Relaxed surfaces of Hf3Nb6C8 (P-31m)

Miller indices refer to the conventional cell with roughly a = 5.5 Å, c = 7.8 Å. A slab's termination, or an adsorbate's site, needn't be the most stable one. Unless it was free, the lattice is the bulk crystal's, which may come from another functional.

A (11-22) slab (32 C, 12 Hf and 24 Nb atoms), relaxed in r2SCAN:
68
Lattice="9.595 0 0 0 9.6231 0 0 0 22.0061" pbc="T T F"
C 4.798 1.702 7.504
C 1.627 4.795 7.529
C 7.968 4.795 7.529
C 1.615 1.653 7.57
C 7.98 1.653 7.57
C 1.596 7.939 7.594
C 4.798 7.892 7.592
C 7.999 7.939 7.594
Nb 3.077 3.117 7.726
Nb 6.518 3.117 7.726
Hf 0 9.569 7.71
Hf 3.199 9.601 7.65
Hf 6.396 9.601 7.65
Nb 0 3.283 7.764
Nb 0 6.35 7.808
Nb 3.041 6.466 7.772
Nb 6.554 6.466 7.772
C 0 3.227 9.846
C 3.186 3.228 9.81
C 6.409 3.228 9.81
Nb 4.798 7.944 9.808
Hf 4.798 1.548 9.894
Hf 1.595 1.58 9.918
Hf 8 1.58 9.918
Nb 1.632 4.822 9.887
Nb 7.963 4.822 9.887
C 3.199 6.4 9.85
C 6.396 6.4 9.85
C 0 9.573 9.897
C 3.195 9.563 9.858
C 6.4 9.563 9.858
Nb 4.798 4.858 9.964
Nb 1.661 8.023 9.958
Nb 7.934 8.023 9.958
Nb 3.136 6.384 12.049
Nb 6.459 6.384 12.049
Nb 0 9.549 12.042
Hf 0 3.235 12.112
Hf 3.203 3.203 12.088
Hf 6.392 3.203 12.088
C 1.602 4.843 12.148
C 4.798 4.834 12.109
C 7.993 4.843 12.148
Nb 3.165 9.584 12.119
Nb 6.43 9.584 12.119
C 1.612 1.555 12.196
C 4.798 1.556 12.16
C 7.983 1.555 12.196
Nb 0 6.462 12.198
C 1.599 8.007 12.156
C 7.996 8.007 12.156
Nb 4.798 1.5 14.242
Nb 1.756 7.941 14.234
Nb 7.839 7.941 14.234
Nb 4.798 8.056 14.198
Nb 1.72 1.667 14.28
Nb 7.875 1.667 14.28
Hf 4.798 4.837 14.296
C 3.183 3.131 14.436
C 6.412 3.131 14.436
Hf 1.599 4.806 14.356
Hf 7.996 4.806 14.356
C 0 6.515 14.414
C 3.202 6.468 14.412
C 6.393 6.468 14.412
C 0 3.082 14.502
C 3.171 9.612 14.477
C 6.424 9.612 14.477

A (11-22) slab with H added as an adsorbate (32 C, 1 H, 12 Hf and 24 Nb atoms), relaxed in r2SCAN with the first 34 atoms held:
69
Lattice="9.595 0 0 0 9.6231 0 0 0 22.0061" pbc="T T F"
C 1.615 1.653 6.32
C 4.798 1.702 6.254
C 7.98 1.653 6.32
C 1.627 4.795 6.279
C 7.968 4.795 6.279
C 1.596 7.939 6.344
C 4.798 7.892 6.342
C 7.999 7.939 6.344
Hf 3.199 9.601 6.4
Hf 6.396 9.601 6.4
Nb 3.077 3.117 6.476
Nb 6.518 3.117 6.476
Nb 0 3.283 6.514
Nb 3.041 6.466 6.522
Nb 6.554 6.466 6.522
Hf 0 9.569 6.46
Nb 0 6.35 6.558
Hf 4.798 1.548 8.644
C 0 3.227 8.596
C 3.186 3.228 8.56
C 6.409 3.228 8.56
Nb 1.632 4.822 8.637
Nb 7.963 4.822 8.637
C 3.199 6.4 8.6
C 6.396 6.4 8.6
Nb 4.798 7.944 8.558
C 0 9.573 8.647
C 3.195 9.563 8.608
C 6.4 9.563 8.608
Hf 1.595 1.58 8.668
Hf 8 1.58 8.668
Nb 4.798 4.858 8.714
Nb 1.661 8.023 8.708
Nb 7.934 8.023 8.708
Hf 3.201 3.201 10.84
Hf 6.394 3.201 10.84
Nb 3.134 6.384 10.802
Nb 6.461 6.384 10.802
Nb 0 9.554 10.795
C 1.61 1.556 10.944
C 4.797 1.557 10.911
C 7.984 1.556 10.944
Hf 0 3.235 10.855
C 1.601 4.841 10.902
C 4.797 4.834 10.861
C 7.994 4.841 10.902
Nb 0 6.456 10.943
C 1.599 8.005 10.906
C 7.996 8.005 10.906
Nb 3.167 9.583 10.864
Nb 6.428 9.583 10.864
Nb 4.797 8.054 12.941
Nb 4.797 1.501 12.988
Nb 1.713 1.657 13.022
Nb 7.881 1.657 13.022
Nb 1.747 7.947 12.979
Nb 7.847 7.946 12.98
H 0.001 9.581 13.018
Hf 1.6 4.803 13.104
Hf 4.797 4.836 13.051
Hf 7.995 4.803 13.103
C 3.183 3.128 13.185
C 6.412 3.128 13.185
C 0 6.504 13.158
C 3.201 6.464 13.16
C 6.394 6.464 13.16
C 3.175 9.607 13.223
C 6.42 9.607 13.223
C 0 3.085 13.25

A (11-22) slab with N added as an adsorbate (32 C, 12 Hf, 1 N and 24 Nb atoms), relaxed in r2SCAN with the first 34 atoms held:
69
Lattice="9.595 0 0 0 9.6231 0 0 0 22.0061" pbc="T T F"
C 1.615 1.653 6.32
C 4.798 1.702 6.254
C 7.98 1.653 6.32
C 1.627 4.795 6.279
C 7.968 4.795 6.279
C 1.596 7.939 6.344
C 4.798 7.892 6.342
C 7.999 7.939 6.344
Hf 3.199 9.601 6.4
Hf 6.396 9.601 6.4
Nb 3.077 3.117 6.476
Nb 6.518 3.117 6.476
Nb 0 3.283 6.514
Nb 3.041 6.466 6.522
Nb 6.554 6.466 6.522
Hf 0 9.569 6.46
Nb 0 6.35 6.558
Hf 4.798 1.548 8.644
C 0 3.227 8.596
C 3.186 3.228 8.56
C 6.409 3.228 8.56
Nb 1.632 4.822 8.637
Nb 7.963 4.822 8.637
C 3.199 6.4 8.6
C 6.396 6.4 8.6
Nb 4.798 7.944 8.558
C 0 9.573 8.647
C 3.195 9.563 8.608
C 6.4 9.563 8.608
Hf 1.595 1.58 8.668
Hf 8 1.58 8.668
Nb 4.798 4.858 8.714
Nb 1.661 8.023 8.708
Nb 7.934 8.023 8.708
Nb 3.137 6.388 10.818
Nb 6.459 6.388 10.818
Nb 0 9.532 10.836
C 4.798 1.56 10.924
Hf 3.203 3.207 10.853
Hf 6.392 3.207 10.853
Hf 0 3.256 10.851
C 1.604 4.836 10.916
C 4.798 4.839 10.877
C 7.991 4.836 10.916
Nb 0 6.435 10.928
C 1.597 8.002 10.906
C 7.999 8.002 10.906
Nb 3.195 9.568 10.868
Nb 6.401 9.568 10.868
C 1.605 1.547 10.951
C 7.99 1.546 10.951
Nb 4.797 8.046 12.933
Nb 4.798 1.533 12.997
Nb 1.629 1.569 13.008
Nb 7.966 1.569 13.008
Nb 1.669 8.017 12.965
Nb 7.926 8.017 12.965
Hf 1.612 4.791 13.115
Hf 4.798 4.839 13.076
Hf 7.983 4.791 13.115
C 0 6.457 13.101
N 0 9.607 13.089
C 0 3.123 13.204
C 3.183 3.123 13.187
C 6.413 3.123 13.186
C 3.19 6.471 13.173
C 6.406 6.472 13.172
C 3.205 9.607 13.183
C 6.39 9.607 13.184

A (11-22) slab (32 C, 12 Hf and 24 Nb atoms), relaxed in HSE06+D4 with the first 34 atoms held:
68
Lattice="9.595 0 0 0 9.6231 0 0 0 22.0061" pbc="T T F"
C 1.615 1.653 6.32
C 4.798 1.702 6.254
C 7.98 1.653 6.32
C 1.627 4.795 6.279
C 7.968 4.795 6.279
C 1.596 7.939 6.344
C 4.798 7.892 6.342
C 7.999 7.939 6.344
Hf 3.199 9.601 6.4
Hf 6.396 9.601 6.4
Nb 3.077 3.117 6.476
Nb 6.518 3.117 6.476
Nb 0 3.283 6.514
Nb 3.041 6.466 6.522
Nb 6.554 6.466 6.522
Hf 0 9.569 6.46
Nb 0 6.35 6.558
Hf 4.798 1.548 8.644
C 0 3.227 8.596
C 3.186 3.228 8.56
C 6.409 3.228 8.56
Nb 1.632 4.822 8.637
Nb 7.963 4.822 8.637
C 3.199 6.4 8.6
C 6.396 6.4 8.6
Nb 4.798 7.944 8.558
C 0 9.573 8.647
C 3.195 9.563 8.608
C 6.4 9.563 8.608
Hf 1.595 1.58 8.668
Hf 8 1.58 8.668
Nb 4.798 4.858 8.714
Nb 1.661 8.023 8.708
Nb 7.934 8.023 8.708
Hf 0 3.235 10.839
Hf 3.202 3.203 10.815
Hf 6.393 3.203 10.815
C 4.798 4.834 10.824
Nb 3.126 6.386 10.766
Nb 6.469 6.386 10.766
Nb 0 9.541 10.774
Nb 3.15 9.584 10.838
Nb 6.445 9.584 10.838
C 4.798 1.546 10.891
C 1.613 1.553 10.922
C 7.982 1.553 10.922
C 1.6 4.846 10.86
C 7.995 4.846 10.86
Nb 0 6.468 10.913
C 1.597 8.004 10.867
C 7.998 8.004 10.867
Nb 4.798 1.474 12.943
Nb 1.76 7.941 12.929
Nb 7.835 7.941 12.929
Nb 4.798 8.046 12.858
Nb 1.726 1.663 12.988
Nb 7.869 1.663 12.988
Hf 4.798 4.841 13.002
C 3.18 3.114 13.139
C 6.415 3.114 13.139
Hf 1.595 4.809 13.059
Hf 8 4.809 13.059
C 0 6.526 13.118
C 3.205 6.474 13.1
C 6.39 6.474 13.1
C 0 3.065 13.211
C 3.169 9.606 13.165
C 6.426 9.606 13.165

A (11-22) slab with H added as an adsorbate (32 C, 1 H, 12 Hf and 24 Nb atoms), relaxed in HSE06+D4 with the first 34 atoms held:
69
Lattice="9.595 0 0 0 9.6231 0 0 0 22.0061" pbc="T T F"
C 1.615 1.653 6.32
C 4.798 1.702 6.254
C 7.98 1.653 6.32
C 1.627 4.795 6.279
C 7.968 4.795 6.279
C 1.596 7.939 6.344
C 4.798 7.892 6.342
C 7.999 7.939 6.344
Hf 3.199 9.601 6.4
Hf 6.396 9.601 6.4
Nb 3.077 3.117 6.476
Nb 6.518 3.117 6.476
Nb 0 3.283 6.514
Nb 3.041 6.466 6.522
Nb 6.554 6.466 6.522
Hf 0 9.569 6.46
Nb 0 6.35 6.558
Hf 4.798 1.548 8.644
C 0 3.227 8.596
C 3.186 3.228 8.56
C 6.409 3.228 8.56
Nb 1.632 4.822 8.637
Nb 7.963 4.822 8.637
C 3.199 6.4 8.6
C 6.396 6.4 8.6
Nb 4.798 7.944 8.558
C 0 9.573 8.647
C 3.195 9.563 8.608
C 6.4 9.563 8.608
Hf 1.595 1.58 8.668
Hf 8 1.58 8.668
Nb 4.798 4.858 8.714
Nb 1.661 8.023 8.708
Nb 7.934 8.023 8.708
Hf 0 3.238 10.832
Hf 3.199 3.202 10.818
Hf 6.396 3.202 10.818
C 4.798 4.835 10.826
Nb 3.123 6.389 10.768
Nb 6.472 6.389 10.768
Nb 0 9.548 10.77
Nb 3.143 9.586 10.837
Nb 6.452 9.586 10.837
C 4.798 1.548 10.893
C 1.611 1.557 10.919
C 7.984 1.557 10.919
C 1.599 4.847 10.863
C 7.996 4.847 10.863
Nb 0 6.468 10.913
C 1.595 8.005 10.866
C 8 8.005 10.866
Nb 4.798 8.042 12.845
Nb 4.798 1.484 12.941
Nb 1.747 7.943 12.928
Nb 7.848 7.943 12.928
Nb 1.715 1.662 12.981
Nb 7.88 1.662 12.981
Hf 4.798 4.838 13.009
H 0.001 9.561 13.026
C 3.182 3.113 13.146
C 6.413 3.113 13.146
Hf 1.597 4.809 13.061
Hf 7.998 4.809 13.061
C 0 6.515 13.115
C 3.205 6.474 13.099
C 6.39 6.474 13.099
C 0 3.076 13.207
C 3.179 9.6 13.156
C 6.417 9.6 13.156

A (11-22) slab with N added as an adsorbate (32 C, 12 Hf, 1 N and 24 Nb atoms), relaxed in HSE06+D4 with the first 34 atoms held:
69
Lattice="9.595 0 0 0 9.6231 0 0 0 22.0061" pbc="T T F"
C 1.615 1.653 6.32
C 4.798 1.702 6.254
C 7.98 1.653 6.32
C 1.627 4.795 6.279
C 7.968 4.795 6.279
C 1.596 7.939 6.344
C 4.798 7.892 6.342
C 7.999 7.939 6.344
Hf 3.199 9.601 6.4
Hf 6.396 9.601 6.4
Nb 3.077 3.117 6.476
Nb 6.518 3.117 6.476
Nb 0 3.283 6.514
Nb 3.041 6.466 6.522
Nb 6.554 6.466 6.522
Hf 0 9.569 6.46
Nb 0 6.35 6.558
Hf 4.798 1.548 8.644
C 0 3.227 8.596
C 3.186 3.228 8.56
C 6.409 3.228 8.56
Nb 1.632 4.822 8.637
Nb 7.963 4.822 8.637
C 3.199 6.4 8.6
C 6.396 6.4 8.6
Nb 4.798 7.944 8.558
C 0 9.573 8.647
C 3.195 9.563 8.608
C 6.4 9.563 8.608
Hf 1.595 1.58 8.668
Hf 8 1.58 8.668
Nb 4.798 4.858 8.714
Nb 1.661 8.023 8.708
Nb 7.934 8.023 8.708
Hf 3.207 3.208 10.833
Hf 6.388 3.208 10.833
Hf 0 3.261 10.831
C 4.798 4.843 10.839
Nb 3.123 6.388 10.786
Nb 6.473 6.388 10.786
Nb 0 9.518 10.822
Nb 3.179 9.571 10.84
Nb 6.416 9.57 10.84
C 1.605 1.541 10.927
C 4.798 1.547 10.901
C 7.991 1.541 10.927
C 1.602 4.842 10.878
C 7.993 4.842 10.877
Nb 0 6.444 10.912
C 1.595 8.001 10.866
C 8.001 8.001 10.866
Nb 4.798 1.499 12.949
Nb 1.684 8.024 12.909
Nb 4.797 8.032 12.852
Nb 7.911 8.024 12.909
Nb 1.64 1.572 12.966
Nb 7.955 1.572 12.966
Hf 4.798 4.842 13.034
C 0 6.468 13.049
N 0 9.606 13.03
C 3.173 3.108 13.145
C 6.422 3.108 13.145
Hf 1.615 4.793 13.071
Hf 7.981 4.793 13.071
C 3.195 6.483 13.118
C 6.401 6.483 13.118
C 3.203 9.605 13.128
C 6.391 9.605 13.129
C 0 3.108 13.166
